Crystal record: NbWCuAl3 (R3m)

NbWCuAl3 was modelled from Nb2CuAl3 (R-3m; itself a constructed crystal) by replacing 50% of the Nb by Ti in an ordered pattern, then replacing Ti by W.

Method
Our DFT code relaxed the cell in r2SCAN, with our DFT code's soft PAW datasets, plane waves to 500 eV, Gaussian smearing of 0.1 eV. A copy was also relaxed with PBEsol (our DFT code), the machine-learned potential PET-OMAD-S and LDA (Quantum ESPRESSO).

Computing times, on virtual CPUs of a shared AMD EPYC server
Method | k-points | One run
r2SCAN (our DFT code) | 10×10×10 | 88 s on 1 CPU
PBEsol (our DFT code) | 10×10×10 | 56 s on 1 CPU
LDA (Quantum ESPRESSO) | 10×10×10 | not given
LAK (VASP) | 10×10×10 | not given
MN15-L (VASP) | 10×10×10 | not given
HSE06 (our DFT code) | 10×10×10 | 88 s on 8 CPUs
PET-OMAD-S | n/a | under 1 s on 1 CPU
One run is the wall time to compute the 6-atom cell from scratch, at fixed geometry with those k-points, plus any analysis of its bands, orbitals and charges, which differs between methods.

The density of states is a broadened average over interpolated bands, and can be 20% or more from the value at the Fermi level itself.

Structure
The crystal is trigonal (R3m). Its primitive cell in fractional coordinates:
a, b, c = 4.868, 4.868, 4.868 Å; α, β, γ = 62.7°, 62.7°, 62.7°
Al 0.0001 0.0001 0.4995
Al 0.4995 0.0001 0.0001
Al 0.0001 0.4995 0.0001
Cu 0.9998 0.9998 0.9998
W 0.3784 0.3784 0.3784
Nb 0.622 0.622 0.622

Properties
Property | r2SCAN | PBEsol | PET-OMAD-S | LDA
Formation energy (eV/atom) | −0.314 | −0.260 | −0.236 | −0.276
Volume per atom (Å³) | 14.41 | 14.28 | 14.30 | 13.90
Bulk modulus (GPa) | n/a | 180 | 164 | n/a
Density of states at E_F (states/eV per atom) | 0.28 | 0.29 | n/a | 0.28
Shear modulus (GPa) | n/a | 126 | 100 | n/a
Debye temperature from elasticity (K) | n/a | 532 | 477 | n/a
Highest phonon at Γ (cm⁻¹) | 569 | 566 | 555 | n/a

It has no band gap in r2SCAN, and the states at the Fermi level are mainly Nb d and W d. It has none in HSE06 either.

Stability
At 0 K, r2SCAN finds no imaginary vibration at the zone centre.